Relaxed crystal structures

Ba3AgPb3 (C2/m), relaxed in r2SCAN:
{"group": "C2/m", "cell": {"a": 12.546, "b": 5.225, "c": 17.196, "beta": 111.27}, "sites": [["Ba", "4i", 0.0573, 0, 0.3891], ["Ba", "4i", 0.0944, 0, 0.9201], ["Ba", "4i", 0.2501, 0, 0.2321], ["Ag", "4i", 0.2429, 0, 0.6121], ["Pb", "4i", 0.3689, 0, 0.4576], ["Pb", "4i", 0.3854, 0, 0.9239], ["Pb", "4i", 0.4554, 0, 0.7664]]}

Ba4Ag3Si20 (Pm-3n), relaxed in r2SCAN:
{"group": "Pm-3n", "cell": {"a": 10.507}, "sites": [["Ba", "2a", 0, 0, 0], ["Ba", "6d", 0.25, 0.5, 0], ["Ag", "6c", 0.25, 0, 0.5], ["Si", "16i", 0.1835, 0.1835, 0.1835], ["Si", "24k", 0, 0.3021, 0.1152]]}

Ba4Ag3Si20 (Pm-3n), relaxed in MS2:
{"group": "Pm-3n", "cell": {"a": 10.444}, "sites": [["Ba", "2a", 0, 0, 0], ["Ba", "6d", 0.25, 0.5, 0], ["Ag", "6c", 0.25, 0, 0.5], ["Si", "16i", 0.1837, 0.1837, 0.1837], ["Si", "24k", 0, 0.3013, 0.1149]]}

Sc5AgPb3 (P63/mcm), relaxed in r2SCAN:
{"group": "P6_3/mcm", "cell": {"a": 8.772, "c": 6.23}, "sites": [["Sc", "4d", "1/3", "2/3", 0], ["Sc", "6g", 0.2746, 0, 0.25], ["Pb", "6g", 0.6197, 0, 0.25], ["Ag", "2b", 0, 0, 0]]}

Sc6AgPb (P-6m2), relaxed in r2SCAN:
{"group": "P-6m2", "cell": {"a": 6.333, "c": 5.232}, "sites": [["Ag", "1c", "1/3", "2/3", 0], ["Pb", "1f", "2/3", "1/3", 0.5], ["Sc", "3j", 0.8319, 0.1681, 0], ["Sc", "3k", 0.1707, 0.8293, 0.5]]}

Ba4PbSb2 (I-42d), relaxed in r2SCAN:
{"group": "I-42d", "cell": {"a": 10.522, "c": 10.769}, "sites": [["Pb", "4a", 0, 0, 0], ["Sb", "8d", 0.6341, 0.25, 0.125], ["Ba", "16e", 0.9239, 0.1742, 0.3123]]}

Ba2AgSi3 (Fddd), relaxed in r2SCAN:
{"group": "Fddd", "origin": 1, "cell": {"a": 8.615, "b": 14.936, "c": 19.893}, "sites": [["Ba", "16g", 0, 0, 0.1246], ["Ba", "16g", 0, 0, 0.3756], ["Ag", "16f", 0, 0.333, 0], ["Si", "16f", 0, 0.1597, 0], ["Si", "32h", 0.2391, 0.0797, -0.003]]}

Ba4Ag3Si20 (P-43n), relaxed in r2SCAN:
{"group": "P-43n", "cell": {"a": 10.436}, "sites": [["Ba", "8e", 0.1919, 0.1919, 0.1919], ["Ag", "6c", 0.25, 0.5, 0], ["Si", "6d", 0.25, 0, 0.5], ["Si", "2a", 0, 0, 0], ["Si", "8e", 0.368, 0.368, 0.368], ["Si", "24i", 0.423, 0.4161, 0.1462]]}

Ba4Ag3Si20 (R3c), relaxed in r2SCAN:
{"group": "R3c", "cell": {"a": 14.866, "c": 18.089}, "sites": [["Ba", "6a", 0, 0, 0], ["Ba", "18b", 0.0027, 0.2575, 0.2445], ["Ag", "18b", 0.9356, 0.1826, 0.0611], ["Si", "18b", -0.0047, 0.7518, 0.2469], ["Si", "6a", 0, 0, 0.1812], ["Si", "6a", 0, 0, 0.8106], ["Si", "18b", 0.7505, 0.8789, 0.057], ["Si", "18b", 0.2466, 0.1267, 0.9314], ["Si", "18b", 0.856, 0.0193, 0.1404], ["Si", "18b", 0.1435, 0.984, 0.8529], ["Si", "18b", 0.0643, 0.8191, 0.9321]]}
